Relaxed surfaces of LaIr2B2 (Fddd)

Miller indices refer to the conventional cell with roughly a = 6.2 Å, b = 9.4 Å, c = 10.6 Å. A slab's termination, or an adsorbate's site, needn't be the most stable one. Unless it was free, the lattice is the bulk crystal's, which may come from another functional.

A (111) slab (12 B, 12 Ir and 6 La atoms), relaxed in r2SCAN:
30
Lattice="5.6196 0 0 -1.6645 5.9032 0 0 0 28.3491" pbc="T T F"
La 4.353 1.474 7.866
B 2.832 3.878 8.327
Ir 1.456 2.435 8.549
B 1.7 0.537 9.186
Ir 4.261 4.788 9.448
Ir 1.436 4.968 9.536
B 0.021 3.283 9.828
Ir 0.23 1.378 10.754
B 2.874 5.606 10.907
La 3.083 2.522 11.285
La 0.273 4.897 12.41
B 0.508 1.766 12.782
Ir 4.73 0.1 12.988
B 3.317 4.144 13.921
Ir 1.923 2.501 14.149
Ir 4.735 2.614 14.2
B 3.34 0.971 14.428
Ir 1.928 5.015 15.362
B 0.531 3.349 15.568
La 0.766 0.218 15.939
La 3.575 2.593 17.064
B 2.119 5.412 17.442
Ir 0.808 3.737 17.595
B 1.017 1.832 18.521
Ir 5.222 0.148 18.813
Ir 2.397 0.328 18.902
B -0.661 4.578 19.163
Ir -0.418 2.68 19.8
B 3.826 1.237 20.022
La 2.305 3.641 20.483

A (110) slab (20 B, 20 Ir and 10 La atoms), relaxed in r2SCAN:
50
Lattice="5.6196 0 0 0 10.6328 0 0 0 27.7182" pbc="T T F"
B 1.663 1.433 8.07
B 4.473 9.2 8.07
La 3.226 3.816 8.614
La 0.417 6.817 8.614
Ir 3.064 0.107 8.673
Ir 0.254 10.526 8.673
Ir 0.307 2.673 8.841
Ir 3.117 7.959 8.841
B 4.51 1.289 9.619
B 1.701 9.344 9.619
B 0.573 4.033 10.325
B 3.383 6.6 10.325
La 1.944 1.323 11.258
Ir 4.707 2.583 11.31
Ir 1.983 5.253 11.253
Ir 4.793 5.38 11.253
Ir 1.897 8.05 11.31
La 4.754 9.31 11.258
B 3.375 4.008 12.188
B 0.566 6.625 12.188
B 4.978 1.318 12.944
B 2.168 9.315 12.944
Ir 0.779 0.062 13.859
Ir 3.589 2.732 13.859
La 0.779 3.99 13.859
La 3.589 6.642 13.859
Ir 0.779 7.901 13.859
Ir 3.589 10.571 13.859
B 2.199 1.318 14.774
B 5.009 9.315 14.774
B 3.802 4.008 15.53
B 0.992 6.625 15.53
Ir 2.47 2.583 16.408
Ir 5.28 8.05 16.408
La 5.233 1.323 16.46
Ir 5.194 5.253 16.465
Ir 2.384 5.38 16.465
La 2.423 9.31 16.46
B 0.984 4.033 17.393
B 3.794 6.6 17.393
B 2.667 1.289 18.099
B 5.476 9.344 18.099
Ir 1.251 2.673 18.877
Ir 4.06 7.959 18.877
Ir 4.113 0.107 19.045
Ir 1.303 10.526 19.045
La 3.951 3.816 19.105
La 1.141 6.817 19.105
B 5.514 1.433 19.648
B 2.705 9.2 19.648

A (010) slab (12 B, 12 Ir and 6 La atoms), relaxed in r2SCAN:
30
Lattice="6.1167 0 0 -3.0584 5.3164 0 0 0 28.8054" pbc="T T F"
B -0.765 1.329 7.949
La -2.294 3.987 8.377
Ir 3.855 0.175 8.591
Ir 0.732 2.483 8.591
B 2.294 1.329 9.224
B 0.765 3.987 10.075
La -0.765 1.329 10.795
Ir 2.332 2.738 10.887
Ir -0.803 5.237 10.887
B -2.294 3.987 11.558
B 2.294 1.329 12.528
Ir 0.764 0.074 13.237
Ir 3.824 2.584 13.237
La 0.765 3.987 13.185
B -0.765 1.329 13.924
B -2.294 3.987 14.881
La 2.294 1.329 15.621
Ir -0.765 2.732 15.568
Ir 2.294 5.243 15.568
B 0.765 3.987 16.277
B -0.765 1.329 17.248
Ir 3.861 0.079 17.918
Ir 0.726 2.579 17.918
La -2.294 3.987 18.011
B 2.294 1.329 18.73
B 0.765 3.987 19.582
Ir 2.326 2.833 20.214
Ir -0.797 5.141 20.214
La -0.765 1.329 20.429
B -2.294 3.987 20.856

A (011) slab (12 B, 12 Ir and 6 La atoms), relaxed in r2SCAN:
30
Lattice="6.1167 0 0 0 7.1056 0 0 0 26.222" pbc="T T F"
La 5.537 0.169 8.059
Ir 2.208 1.345 9.002
Ir 0.759 4.858 8.961
B 2.129 6.4 9.045
B 0.698 2.668 9.071
B 3.865 1.723 10.109
B 5.287 5.249 10.118
Ir 5.305 3.097 10.415
Ir 3.828 6.695 10.413
La 2.304 4.194 11.213
La 0.761 0.65 11.407
Ir 3.821 1.673 12.288
Ir 5.332 5.221 12.291
B 5.391 3.086 12.548
B 3.82 6.633 12.588
B 2.297 2.172 13.634
B 0.726 5.719 13.674
Ir 2.295 0.026 13.934
Ir 0.785 3.584 13.93
La 5.356 1.049 14.815
La 3.812 4.611 15.009
Ir 2.289 2.11 15.809
Ir 0.812 5.708 15.807
B 0.83 3.556 16.104
B 2.252 7.082 16.113
Ir 3.909 0.354 17.22
B 3.988 2.405 17.177
B 5.418 6.138 17.151
Ir 5.357 3.947 17.261
La 0.58 1.53 18.163
